Relaxed point defects in W5Se10Hf3F6Cl6 (Amm2)

Each is one defect in a periodic cell, named by the atoms that it adds and removes. Nearby atoms may have rearranged, and its site needn't be the most stable one. Unless it was free, the lattice is the bulk crystal's, which may come from another functional.

One interstitial W atom (Cl18F18Hf9Se30W16, charge +3, atomic moments summing to 2.7 μB), loosely relaxed in r2SCAN+rVV10:
91
Lattice="0 8.3804 8.6223 0 8.3804 -8.6223 -14.528 0 0" pbc="T T T"
Cl -9.63 8.412 -8.319
Cl -4.956 8.269 -8.096
Hf -7.3 8.356 -8.031
Se -12.836 8.43 -6.769
Se -1.603 8.335 -6.73
F -7.415 7.07 -6.445
F -7.323 9.608 -6.444
W -14.391 6.697 -5.816
W -0.008 10.065 -5.807
Cl -9.655 5.444 -5.15
Hf -7.133 5.533 -5.193
Cl -4.861 5.589 -5.237
Cl -4.939 11.149 -5.171
Cl -9.632 11.239 -5.164
Hf -7.284 11.202 -5.188
W -12.014 5.068 -4.876
F -7.238 3.915 -4.024
Se -1.53 6.706 -3.887
Se -12.896 10.145 -3.898
Se -1.706 10.069 -3.912
Se -12.846 6.939 -3.72
F -7.307 6.726 -3.59
F -7.299 10.028 -3.518
W -0.065 11.758 -2.973
W -14.413 5.031 -2.883
W -0.019 8.51 -2.873
Cl -9.621 8.316 -2.602
Cl -4.966 8.297 -2.639
Cl -4.868 2.816 -2.36
Cl -9.569 2.827 -2.262
Hf -7.21 2.779 -2.305
Hf -7.283 8.37 -2.329
Cl -9.626 13.969 -2.319
Hf -7.277 13.953 -2.325
Cl -4.932 13.948 -2.246
F -7.212 4.447 -1.168
F -7.299 12.266 -1.201
Se -1.623 5.036 -1.053
Se -12.917 11.737 -1.108
Se -12.908 15.11 -1.095
Se -12.867 1.647 -0.965
Se -1.665 1.671 -0.995
Se -12.88 8.438 -0.957
Se -1.678 8.411 -0.984
Se -1.702 11.747 -1.03
Se -1.702 15.117 -1.018
Se -12.819 5.039 -0.947
F -7.265 7.108 -0.751
F -7.281 9.625 -0.751
F -7.19 1.548 -0.702
F -7.294 15.116 -0.646
W -0.037 13.429 -0.16
W -14.521 3.361 -0.067
W -14.526 6.717 -0.065
W -0.012 10.09 -0.05
Hf -7.298 11.186 0.521
Cl -9.589 5.552 0.553
Hf -7.24 5.55 0.552
Cl -4.893 5.579 0.563
Cl -9.652 11.261 0.563
Cl -4.957 11.292 0.608
Se -12.702 13.381 1.497
F -7.251 3.877 1.689
F -7.315 12.822 1.748
Se -1.67 3.349 1.829
Se -1.67 6.735 1.839
Se -12.836 10.016 1.834
Se -12.895 3.372 1.861
Se -12.895 6.707 1.867
Se -1.611 10.123 1.889
Se -1.54 13.422 1.879
F -7.311 9.954 2.126
F -7.261 6.705 2.224
W -0.04 5.042 2.801
W -0.008 8.397 2.812
W -14.385 11.75 2.795
Cl -9.611 8.364 3.211
Cl -4.943 8.423 3.156
Hf -7.271 8.361 3.417
F -7.256 4.495 4.569
Se -12.93 5.04 4.707
Se -1.725 5.047 4.692
Se -12.897 8.315 4.73
Se -1.691 8.406 4.722
Se -1.524 11.76 4.718
Se -12.77 11.495 4.844
F -7.246 7.146 5.032
F -7.266 9.669 4.966
W -0.06 6.705 5.661
W -0.001 9.979 5.743
W -0.001 8.374 8.574

F in place of one Hf atom (Cl18F19Hf8Se30W15, charge -1), loosely relaxed in r2SCAN+rVV10:
90
Lattice="0 8.3804 8.6223 0 8.3804 -8.6223 -14.528 0 0" pbc="T T T"
Cl -4.862 8.474 -8.186
Cl -9.576 8.584 -8.087
Hf -7.217 8.538 -8.033
F -7.212 6.917 -6.778
Se -12.887 8.379 -6.693
Se -1.674 8.38 -6.696
F -7.146 9.465 -6.271
W -0.019 6.71 -5.745
W -0.018 10.053 -5.728
Hf -7.246 5.535 -5.295
Cl -9.605 5.64 -5.319
Cl -4.881 5.577 -5.266
Hf -7.156 11.309 -5.302
Cl -9.531 11.409 -5.235
Cl -4.798 11.375 -4.919
F -7.222 12.825 -3.886
Se -12.872 6.711 -3.84
Se -1.689 6.733 -3.848
F -7.253 9.893 -3.769
Se -12.882 10.048 -3.816
Se -1.666 10.049 -3.805
F -7.248 6.775 -3.726
W -0.03 5.032 -2.979
W -0.01 8.369 -2.854
W -0.008 11.733 -2.871
Cl -9.626 8.311 -2.635
Cl -4.885 8.34 -2.64
Hf -7.174 2.853 -2.431
Hf -7.255 8.319 -2.367
Cl -9.548 2.789 -2.291
Cl -9.621 13.985 -2.271
Hf -7.257 14.045 -2.299
Cl -4.898 13.998 -2.183
F -6.901 4.608 -1.804
F -7.298 10.033 -1.232
Se -12.969 5.022 -0.972
Se -12.878 11.742 -0.959
Se -1.67 11.743 -0.961
Se -12.88 15.089 -0.95
Se -1.673 15.084 -0.952
Se -1.689 1.646 -0.945
Se -12.876 1.661 -0.946
Se -1.454 5.041 -0.948
Cl -3.638 5.163 -0.882
Se -12.86 8.406 -0.945
Se -1.681 8.418 -0.946
F -7.282 12.613 -0.876
F -7.283 15.429 -0.796
F -7.2 1.678 -0.728
F -7.226 7.494 -0.681
W -0.012 6.793 0.042
W -0.01 10.071 0.001
W -0.011 13.413 -0.008
W -0.016 16.754 0.004
W -0.025 3.269 0.057
F -9.125 5.197 0.456
Cl -9.656 11.118 0.549
Hf -7.294 11.066 0.459
Cl -4.932 11.065 0.538
Cl -10.519 5.91 1.15
F -6.965 3.512 1.544
F -7.318 9.502 1.721
F -7.262 12.595 1.781
Se -12.872 3.326 1.939
Se -12.894 6.709 1.948
Se -12.882 10.064 1.927
Se -1.672 10.054 1.92
Se -12.893 13.41 1.916
Se -1.67 13.41 1.904
Se -1.688 3.332 1.955
Se -1.663 6.721 1.958
F -7.386 6.424 2.707
W -0.012 5.01 2.871
W -0.008 8.398 2.902
W -0.02 11.728 2.868
Cl -4.949 8.357 3.188
Hf -7.323 8.194 3.332
Cl -9.681 8.532 3.346
F -7.258 12.221 4.371
F -7.309 9.732 4.741
Se -12.883 5.029 4.793
Se -1.665 5.028 4.797
Se -12.89 8.398 4.825
Se -1.674 8.388 4.814
Se -12.878 11.728 4.776
Se -1.693 11.719 4.763
F -7.249 7.284 5.177
W -0.012 6.708 5.756
W -0.024 10.078 5.766
Cl -4.859 10.687 6.089

F in place of one Hf atom (Cl18F19Hf8Se30W15, charge -3), relaxed in r2SCAN+rVV10:
90
Lattice="0 8.3804 8.6223 0 8.3804 -8.6223 -14.528 0 0" pbc="T T T"
Cl -4.925 8.661 -7.891
Cl -9.657 8.688 -7.675
Hf -7.287 8.704 -7.715
F -7.236 6.973 -6.62
Se -12.921 8.523 -6.56
Se -1.69 8.535 -6.561
Cl -9.714 5.419 -5.555
W -0.047 6.851 -5.613
F -7.278 9.198 -5.605
W -0.032 10.209 -5.609
Cl -4.987 5.196 -5.285
Hf -7.237 11.236 -5.201
F -7.329 6.775 -4.024
F -7.598 4.165 -3.767
Se -12.909 6.853 -3.704
Se -1.7 6.859 -3.698
Se -12.906 10.207 -3.692
Se -1.687 10.208 -3.695
F -7.26 12.844 -3.745
F -7.352 10.292 -3.462
Cl -4.96 8.52 -3.061
Cl -9.652 8.445 -2.919
W -0.038 5.181 -2.768
W -0.034 8.528 -2.739
W -0.034 11.886 -2.744
Hf -7.29 8.274 -2.584
Hf -7.662 2.678 -2.376
Cl -5.287 2.786 -2.288
Hf -7.295 14.007 -2.047
Cl -9.668 14.006 -1.944
Cl -4.927 13.999 -1.868
F -7.199 7.018 -1.207
F -7.316 12.171 -1.169
F -7.281 9.615 -0.962
F -7.454 1.209 -0.948
Se -12.898 1.819 -0.819
Se -1.693 1.828 -0.822
Cl -8.386 4.226 -0.793
Se -12.917 5.181 -0.83
Se -1.623 5.184 -0.809
Se -12.898 8.544 -0.822
Se -1.69 8.535 -0.818
Se -12.913 11.891 -0.825
Se -1.692 11.883 -0.833
Se -12.913 15.241 -0.815
Se -1.695 15.247 -0.823
F -7.32 15.453 -0.581
Cl -4.073 5.214 -0.118
W -0.04 0.155 0.137
W -0.023 3.482 0.144
W -0.036 10.211 0.133
W -0.047 13.563 0.123
W -0.022 6.88 0.15
F -5.686 5.193 0.478
Cl -9.674 10.943 0.529
Cl -4.921 10.992 0.543
Hf -7.298 11.033 0.595
F -7.286 13.118 1.032
F -7.176 2.388 1.372
F -7.257 9.214 1.647
Se -12.933 13.554 2.038
Se -1.698 13.556 2.039
Se -12.899 3.497 2.054
Se -1.678 3.499 2.051
Se -12.895 6.857 2.06
Se -1.684 6.86 2.059
Se -12.911 10.208 2.058
Se -1.691 10.196 2.054
F -7.35 11.514 2.639
F -7.107 6.278 2.717
Cl -9.425 3.598 3.029
W -0.027 5.18 3.001
W -0.03 8.528 3.015
W -0.048 11.879 3.004
Hf -7.346 13.597 3.088
Cl -4.978 3.438 3.249
Cl -9.624 8.034 3.173
Hf -7.239 8.064 3.342
Cl -4.859 8.351 3.381
F -7.337 9.651 4.686
Se -12.906 5.183 4.923
Se -1.685 5.183 4.916
Se -12.905 8.532 4.934
Se -1.684 8.537 4.935
Se -12.912 11.89 4.911
Se -1.699 11.877 4.922
F -7.263 7.131 5.231
Cl -9.912 10.357 5.82
W -0.034 6.858 5.885
W -0.029 10.214 5.886

F in place of one W atom (Cl18F19Hf9Se30W14, charge +1), loosely relaxed in r2SCAN+rVV10:
90
Lattice="0 8.3804 8.6223 0 8.3804 -8.6223 -14.528 0 0" pbc="T T T"
Cl -9.596 8.378 -8.301
Cl -4.936 8.378 -8.288
Hf -7.267 8.381 -8.062
Se -12.874 8.372 -6.699
Se -1.655 8.373 -6.7
F -7.271 7.123 -6.477
F -7.272 9.637 -6.474
W -0.002 6.697 -5.766
W 0.001 10.054 -5.761
Cl -9.614 5.543 -5.16
Cl -4.93 5.545 -5.159
Hf -7.272 5.558 -5.2
Cl -9.616 11.243 -5.187
Hf -7.271 11.215 -5.216
Cl -4.927 11.238 -5.187
Se -12.865 10.073 -3.853
Se -1.663 10.075 -3.853
Se -12.883 6.7 -3.838
Se -1.652 6.7 -3.839
F -7.272 6.759 -3.56
F -7.273 10.021 -3.573
W -0.003 4.935 -2.861
W -0.001 8.46 -2.85
W 0.001 11.762 -2.921
Cl -9.596 8.402 -2.562
Cl -4.939 8.401 -2.585
Cl -9.607 2.805 -2.282
Hf -7.265 2.814 -2.326
Cl -4.922 2.795 -2.295
Hf -7.266 8.393 -2.334
Cl -9.61 13.948 -2.288
Hf -7.266 13.945 -2.325
Cl -4.922 13.944 -2.293
F -0.008 6.698 -1.587
F -7.257 4.497 -1.203
F -7.267 12.272 -1.188
Se -12.869 1.575 -0.997
Se -1.659 1.572 -0.999
Se -12.816 4.781 -0.981
Se -1.717 4.776 -0.982
Se -12.823 8.612 -0.954
Se -1.708 8.618 -0.957
Se -12.871 11.819 -1.006
Se -1.66 11.822 -1.008
Se -12.866 15.079 -0.97
Se -1.662 15.08 -0.972
F -7.263 1.633 -0.668
F -7.258 7.134 -0.749
F -7.258 9.643 -0.74
F -7.263 15.133 -0.675
W -0.001 3.245 -0.099
W 0 10.156 -0.086
W 0 13.44 -0.011
W 0.001 16.716 -0.003
Hf -7.262 5.571 0.531
Hf -7.265 11.2 0.547
Cl -9.605 5.574 0.56
Cl -4.92 5.573 0.581
Cl -9.609 11.202 0.578
Cl -4.921 11.218 0.586
F -7.269 3.891 1.663
F -7.272 12.876 1.683
Se -12.966 6.706 1.845
Se -1.555 6.706 1.842
Se -12.907 3.367 1.883
Se -1.619 3.371 1.885
Se -12.906 10.028 1.899
Se -1.62 10.025 1.899
Se -12.873 13.405 1.909
Se -1.657 13.404 1.908
F -7.269 6.748 2.192
F -7.265 10.012 2.197
W -14.524 5.046 2.907
W -14.525 8.351 2.924
W 0 11.726 2.858
Cl -9.597 8.379 3.187
Cl -4.936 8.376 3.189
Hf -7.267 8.378 3.426
F -7.27 4.494 4.566
F -7.271 12.263 4.562
Se -12.848 5.043 4.772
Se -1.676 5.045 4.769
Se -1.682 8.349 4.789
Se -12.845 8.351 4.79
Se -12.867 11.703 4.76
Se -1.664 11.698 4.758
F -7.266 7.122 5.013
F -7.269 9.632 5.014
W -14.526 6.698 5.725
W 0.001 10.014 5.704

F in place of one W atom (Cl18F19Hf9Se30W14, charge +3), loosely relaxed in r2SCAN+rVV10:
90
Lattice="0 8.3804 8.6223 0 8.3804 -8.6223 -14.528 0 0" pbc="T T T"
Cl -4.93 8.345 -8.33
Cl -9.617 8.39 -8.191
Hf -7.266 8.366 -8.075
Se -12.939 8.456 -6.753
Se -1.675 8.473 -6.757
F -7.258 7.079 -6.517
F -7.164 9.606 -6.482
W -0.062 6.744 -5.789
W -0.035 10.069 -5.596
Cl -4.76 11.257 -5.301
Cl -9.661 5.544 -5.192
Hf -7.307 5.532 -5.224
Cl -4.954 5.478 -5.164
Hf -7.114 11.194 -5.242
Cl -9.463 11.213 -5.146
Se -12.883 6.801 -3.917
Se -1.765 6.801 -3.906
Se -1.747 10.097 -3.786
Se -12.86 10.063 -3.736
F -7.295 6.765 -3.615
F -7.084 9.965 -3.626
W -0.065 5.185 -3.026
W -0.058 8.404 -2.888
W -0.048 11.759 -2.879
Cl -9.582 8.496 -2.658
Cl -4.908 8.236 -2.49
Hf -7.307 2.736 -2.38
Cl -4.957 2.662 -2.354
Hf -7.255 8.368 -2.363
Cl -9.589 13.927 -2.409
Hf -7.238 13.95 -2.367
Cl -9.66 2.654 -2.342
Cl -4.888 13.993 -2.243
F -7.303 4.425 -1.271
Se -12.951 1.532 -1.152
Se -12.946 5.226 -1.162
F -7.259 12.296 -1.207
Se -1.547 1.728 -1.027
Se -1.541 5.023 -1.033
Se -1.748 8.425 -0.993
Se -12.888 8.464 -0.987
Se -1.712 11.764 -0.963
Se -12.884 15.063 -0.994
Se -1.753 15.104 -1.001
Se -12.941 11.764 -0.943
F -7.401 7.099 -0.79
F -7.241 9.631 -0.79
F -7.317 15.181 -0.756
F -7.294 1.6 -0.691
W -0.035 6.817 -0.099
W -0.069 10.069 -0.006
W -0.07 13.462 -0.015
Cl -4.945 5.577 0.377
Cl -9.646 5.371 0.539
Hf -7.294 5.509 0.455
Cl -9.646 11.171 0.476
Hf -7.293 11.183 0.498
F -12.965 3.386 0.605
Cl -4.941 11.208 0.568
F -7.179 3.87 1.64
F -7.319 12.818 1.683
Se -1.406 3.377 1.846
Se -12.937 6.686 1.862
Se -1.679 6.668 1.858
Se -12.935 10.079 1.898
Se -1.74 10.067 1.894
Se -12.935 13.441 1.886
Se -1.739 13.454 1.883
F -7.284 6.7 2.095
F -7.321 9.947 2.104
Se -12.752 3.384 2.418
W -0.063 8.393 2.836
W -0.078 11.762 2.81
W -0.036 5.073 3.016
Cl -9.633 8.276 3.123
Cl -4.955 8.332 3.074
Hf -7.291 8.326 3.335
F -7.115 4.455 4.559
F -7.327 12.267 4.57
Se -12.885 8.346 4.71
Se -1.765 8.34 4.721
Se -12.967 11.762 4.746
Se -1.744 5.036 4.826
Se -1.699 11.764 4.764
Se -12.866 5.075 4.876
F -7.231 7.093 4.932
F -7.305 9.609 4.895
W -0.068 9.961 5.601
W -0.059 6.734 5.731
W -0.036 8.32 8.526

F in place of one W atom (Cl18F19Hf9Se30W14, charge -1), loosely relaxed in r2SCAN+rVV10:
90
Lattice="0 8.3804 8.6223 0 8.3804 -8.6223 -14.528 0 0" pbc="T T T"
Cl -9.629 8.264 -8.465
Cl -4.994 8.38 -8.425
Hf -7.316 8.342 -8.178
F -7.283 7.104 -6.58
F -7.366 9.617 -6.611
Se -12.755 8.495 -6.513
Se -1.763 8.492 -6.529
W -14.523 6.809 -5.726
W -0.004 10.004 -5.714
Cl -4.918 10.956 -5.308
Hf -7.248 11.145 -5.289
Cl -9.594 5.579 -5.202
Hf -7.257 5.586 -5.244
Cl -4.922 5.649 -5.195
Cl -9.584 11.21 -5.231
Se -12.87 6.745 -3.833
Se -1.66 6.749 -3.84
Se -12.891 10.094 -3.786
Se -1.639 10.094 -3.784
F -7.28 6.793 -3.609
F -7.276 9.987 -3.615
W -0.005 5.089 -2.915
W -0.002 8.399 -2.854
W 0.001 11.749 -2.867
Cl -9.619 8.406 -2.574
Cl -4.96 8.384 -2.512
Cl -9.543 13.746 -2.488
Cl -9.624 2.947 -2.382
Hf -7.29 2.85 -2.362
Cl -4.881 13.765 -2.36
Hf -7.212 13.863 -2.403
Cl -4.955 2.873 -2.311
Hf -7.293 8.391 -2.346
F -7.276 4.499 -1.187
F -7.242 12.252 -1.177
Se -12.762 14.954 -1.2
Se -1.727 14.986 -1.188
Se -1.674 1.78 -1.053
Se -12.91 1.746 -1.04
Se -12.881 5.099 -1.008
Se -1.662 5.107 -1.013
Se -12.876 8.414 -0.951
Se -1.659 8.417 -0.953
Se -12.866 11.74 -0.971
Se -1.66 11.749 -0.969
F -7.345 1.622 -0.752
F -7.325 7.119 -0.773
F -7.295 9.638 -0.757
F -7.263 15.08 -0.785
W -0.015 3.402 -0.15
W -14.517 13.432 -0.119
W -0.004 6.752 -0.013
W -0.002 10.085 -0.01
Hf -7.259 5.581 0.531
Cl -4.922 5.639 0.534
Hf -7.267 11.18 0.545
Cl -9.595 5.538 0.634
Cl -4.93 11.137 0.599
Cl -9.604 11.218 0.592
F -14.512 15.364 0.786
F -7.201 3.894 1.644
F -7.239 12.851 1.68
Se -12.923 3.302 1.799
Se -1.62 3.308 1.806
Se -12.875 6.719 1.895
Se -1.66 6.72 1.896
Se -12.879 10.071 1.908
Se -1.653 10.073 1.907
Se -12.869 13.436 1.878
Se -1.651 13.444 1.869
F -7.24 6.776 2.175
F -7.293 9.973 2.179
W -0.002 5 2.764
W -0.002 11.765 2.82
W -0.002 8.393 2.858
Cl -9.587 8.328 3.248
Cl -4.93 8.42 3.223
Hf -7.257 8.373 3.442
F -7.147 4.441 4.455
F -7.239 12.294 4.516
Se -12.887 4.982 4.663
Se -1.639 4.983 4.666
Se -12.88 11.81 4.717
Se -1.663 11.814 4.709
Se -12.924 8.422 4.814
Se -1.61 8.416 4.812
F -7.198 7.097 5.008
F -7.291 9.643 5.013
W -14.523 6.615 5.702
W -0.01 10.187 5.711

F in place of one W atom (Cl18F19Hf9Se30W14, charge +2, atomic moments summing to 0.7 μB), loosely relaxed in r2SCAN+rVV10:
90
Lattice="0 8.3804 8.6223 0 8.3804 -8.6223 -14.528 0 0" pbc="T T T"
Cl -4.938 8.328 -8.339
Cl -9.614 8.395 -8.184
Hf -7.267 8.367 -8.076
Se -12.939 8.46 -6.758
Se -1.683 8.469 -6.761
F -7.261 7.078 -6.517
F -7.157 9.603 -6.479
W -0.06 6.756 -5.801
W -0.04 10.07 -5.621
Cl -4.762 11.262 -5.296
Cl -9.661 5.545 -5.19
Hf -7.311 5.531 -5.224
Cl -4.963 5.477 -5.162
Cl -9.457 11.216 -5.152
Hf -7.111 11.194 -5.244
Se -12.9 6.808 -3.925
Se -1.735 6.787 -3.897
Se -1.746 10.094 -3.796
Se -12.872 10.071 -3.748
F -7.303 6.762 -3.613
F -7.083 9.968 -3.624
W -0.042 5.168 -2.982
W -0.057 8.422 -2.89
W -0.058 11.758 -2.88
Cl -9.582 8.511 -2.67
Cl -4.92 8.227 -2.49
Hf -7.304 2.738 -2.381
Cl -4.959 2.674 -2.364
Hf -7.261 8.368 -2.363
Cl -9.592 13.913 -2.411
Hf -7.244 13.948 -2.366
Cl -9.65 2.657 -2.346
Cl -4.9 13.993 -2.233
F -7.304 4.431 -1.276
Se -12.878 1.485 -1.156
Se -12.868 5.273 -1.171
F -7.262 12.291 -1.209
Se -1.587 1.701 -1.021
Se -1.577 5.058 -1.029
Se -1.732 8.431 -0.984
Se -12.903 8.477 -0.982
Se -1.72 11.763 -0.964
Se -12.907 15.053 -0.991
Se -1.739 15.098 -0.991
Se -12.944 11.765 -0.948
F -7.422 7.1 -0.79
F -7.239 9.629 -0.788
F -7.331 15.18 -0.756
F -7.29 1.605 -0.688
W -0.03 6.797 -0.103
W -0.07 10.087 -0.002
W -0.073 13.443 -0.012
Cl -4.954 5.592 0.378
Hf -7.297 5.508 0.454
Cl -9.644 11.167 0.475
Hf -7.295 11.183 0.499
F -12.95 3.387 0.594
Cl -9.641 5.352 0.562
Cl -4.948 11.215 0.575
F -7.171 3.866 1.636
F -7.327 12.822 1.679
Se -1.42 3.376 1.823
Se -1.683 6.67 1.848
Se -12.936 6.683 1.858
Se -12.932 10.078 1.903
Se -1.733 10.076 1.908
Se -12.934 13.443 1.891
Se -1.731 13.448 1.898
F -7.285 6.7 2.096
F -7.321 9.95 2.107
Se -12.764 3.385 2.397
W -0.063 8.383 2.821
W -0.067 11.762 2.832
W -0.042 5.072 2.989
Cl -9.628 8.279 3.117
Cl -4.959 8.333 3.074
Hf -7.29 8.325 3.336
F -7.116 4.455 4.559
F -7.332 12.262 4.563
Se -12.909 8.335 4.702
Se -1.741 8.354 4.727
Se -1.747 5.036 4.812
Se -12.951 11.76 4.764
Se -1.678 11.764 4.789
Se -12.881 5.067 4.865
F -7.238 7.089 4.931
F -7.301 9.605 4.898
W -0.048 9.974 5.648
W -0.065 6.715 5.727
W -0.037 8.343 8.525

Cl in place of one Hf atom (Cl19F18Hf8Se30W15, charge -3), loosely relaxed in r2SCAN+rVV10:
90
Lattice="0 8.3804 8.6223 0 8.3804 -8.6223 -14.528 0 0" pbc="T T T"
Se -12.864 8.381 -6.749
Se -1.661 8.381 -6.747
F -7.074 6.986 -6.476
F -7.469 9.752 -6.443
W 0.001 6.71 -5.789
W -14.526 10.052 -5.79
Hf -7.187 5.672 -5.158
Hf -7.353 11.087 -5.148
Cl -9.567 5.636 -5.007
Cl -4.973 11.116 -4.998
Cl -4.829 5.479 -4.824
Cl -9.71 11.293 -4.813
F -7.285 3.896 -3.973
F -7.261 12.87 -3.973
Se -12.871 6.709 -3.87
Se -1.65 6.713 -3.866
Se -12.87 10.048 -3.871
Se -1.652 10.052 -3.868
F -7.203 6.948 -3.538
F -7.337 9.833 -3.51
W -14.526 5.031 -2.922
W -14.524 8.382 -2.907
W -14.522 11.731 -2.924
Cl -9.617 2.76 -2.289
Cl -4.912 2.801 -2.286
Hf -7.265 2.867 -2.271
Hf -7.225 13.895 -2.269
Cl -4.866 13.881 -2.324
Cl -9.573 14.049 -2.258
Cl -9.627 8.271 -2.218
Cl -4.909 8.476 -2.217
Hf -7.268 8.378 -2.111
F -7.262 4.894 -1.722
F -7.28 11.87 -1.721
Se -12.869 1.674 -0.996
Se -1.661 1.672 -0.996
Se -12.874 5.023 -1.004
Se -1.652 5.026 -1.005
Se -12.874 8.382 -0.982
Se -1.645 8.382 -0.981
Se -12.869 11.738 -1.006
Se -1.648 11.737 -1.006
Se -12.867 15.09 -0.997
Se -1.659 15.089 -0.997
F -7.195 7.078 -0.584
F -7.341 9.682 -0.587
F -7.271 3.193 -0.191
F -7.208 13.565 -0.191
W -0.001 3.347 -0.047
W -14.524 6.699 -0.038
W -14.523 10.065 -0.037
W -14.525 13.415 -0.048
Hf -7.264 5.226 0.357
Cl -9.621 5.439 0.428
Cl -4.9 11.301 0.424
Hf -7.255 11.531 0.355
Cl -4.905 5.331 0.524
Cl -9.615 11.443 0.526
Se -12.868 3.346 1.868
Se -1.654 3.349 1.874
Se -12.87 6.707 1.881
Se -1.649 6.705 1.882
Se -12.872 10.059 1.884
Se -1.651 10.058 1.881
Se -12.87 13.415 1.871
Se -1.655 13.413 1.87
F -7.253 6.813 1.977
F -7.26 9.94 1.974
F -7.35 4.185 2.095
F -7.173 12.564 2.096
W -14.522 5.024 2.825
W -14.525 8.382 2.839
W 0.001 11.74 2.828
Cl -9.611 8.366 3.208
Cl -4.875 8.387 3.161
Hf -7.241 8.379 3.296
Se -12.867 5.03 4.744
Se -1.649 5.027 4.743
Se -12.872 11.733 4.746
Se -1.654 11.734 4.745
Se -12.873 8.382 4.763
Se -1.651 8.381 4.76
F -7.205 7.06 4.898
F -7.244 9.704 4.891
W -14.526 6.7 5.711
W 0 10.06 5.711
Cl -7.436 8.387 7.957
Cl -5.099 8.334 8.137
Cl -9.723 8.413 8.34
W 0.001 8.381 8.582

Cl in place of one Hf atom (Cl19F18Hf8Se30W15, charge -5), loosely relaxed in r2SCAN+rVV10:
90
Lattice="0 8.3804 8.6223 0 8.3804 -8.6223 -14.528 0 0" pbc="T T T"
F -7.266 9.569 -7.001
F -7.267 6.944 -6.812
Se -12.875 8.549 -6.721
Se -1.654 8.549 -6.721
W 0 6.871 -5.768
W 0 10.229 -5.766
Hf -7.263 5.561 -5.356
Cl -9.595 10.419 -5.357
Cl -4.935 10.416 -5.357
Hf -7.265 10.906 -5.372
Cl -9.622 5.444 -5.34
Cl -4.905 5.454 -5.342
F -7.266 7.181 -4.209
F -7.259 4.315 -3.804
Se -12.877 6.873 -3.844
Se -1.652 6.873 -3.844
Se -12.872 10.221 -3.845
Se -1.655 10.221 -3.845
F -7.265 12.184 -3.792
F -7.265 9.644 -3.635
W 0 5.195 -2.892
W 0 8.549 -2.885
W -0.001 11.899 -2.902
Hf -7.265 13.944 -2.746
Cl -9.636 2.76 -2.57
Cl -4.882 2.754 -2.574
Cl -9.624 13.796 -2.506
Cl -4.906 13.796 -2.505
Hf -7.259 2.825 -2.394
Hf -7.266 8.063 -2.311
Cl -9.644 8.208 -2.308
Cl -4.888 8.198 -2.307
F -7.27 6.247 -1.804
F -7.265 12.311 -1.197
Se -12.873 1.848 -0.967
Se -1.655 1.848 -0.968
Se -12.86 5.191 -0.975
Se -1.668 5.192 -0.975
Se -12.878 8.538 -0.959
Se -1.65 8.538 -0.959
Se -12.875 11.896 -0.986
Se -1.654 11.896 -0.986
Se -12.874 15.248 -0.985
Se -1.654 15.248 -0.984
F -7.263 9.502 -0.848
F -7.266 14.802 -0.8
F -7.255 3.71 -0.747
W 0 0.163 -0.019
W 0 3.528 -0.011
W 0 6.852 -0.007
W 0 10.225 -0.015
W 0 13.573 -0.032
Cl -9.631 16.535 0.132
Cl -4.899 16.53 0.138
Hf -7.265 16.548 0.19
Cl -9.633 11.117 0.437
Hf -7.263 11.066 0.398
Cl -4.894 11.118 0.436
Cl -10.398 5.175 0.948
Cl -4.13 5.174 0.949
Cl -7.261 7.212 1.227
F -7.262 12.67 1.679
Se -12.857 3.515 1.895
Se -1.67 3.516 1.895
Se -12.856 6.866 1.898
Se -1.672 6.866 1.898
Se -12.873 10.211 1.905
Se -1.655 10.211 1.905
Se -12.881 13.572 1.889
Se -1.648 13.571 1.889
F -7.263 3.98 2.098
F -7.263 9.949 2.07
W 0 5.19 2.827
W 0 11.893 2.849
W 0 8.534 2.856
Hf -7.263 8.153 3.393
Cl -9.632 8.305 3.546
Cl -4.894 8.303 3.547
F -7.265 6.059 3.901
F -7.262 9.908 4.577
Se -12.876 5.189 4.745
Se -1.653 5.19 4.745
Se -12.875 8.545 4.781
Se -1.653 8.546 4.781
Se -12.876 11.9 4.773
Se -1.65 11.9 4.773
F -7.264 7.59 5.585
W 0 6.864 5.722
W 0.001 10.223 5.733
F -7.26 9.502 7.352
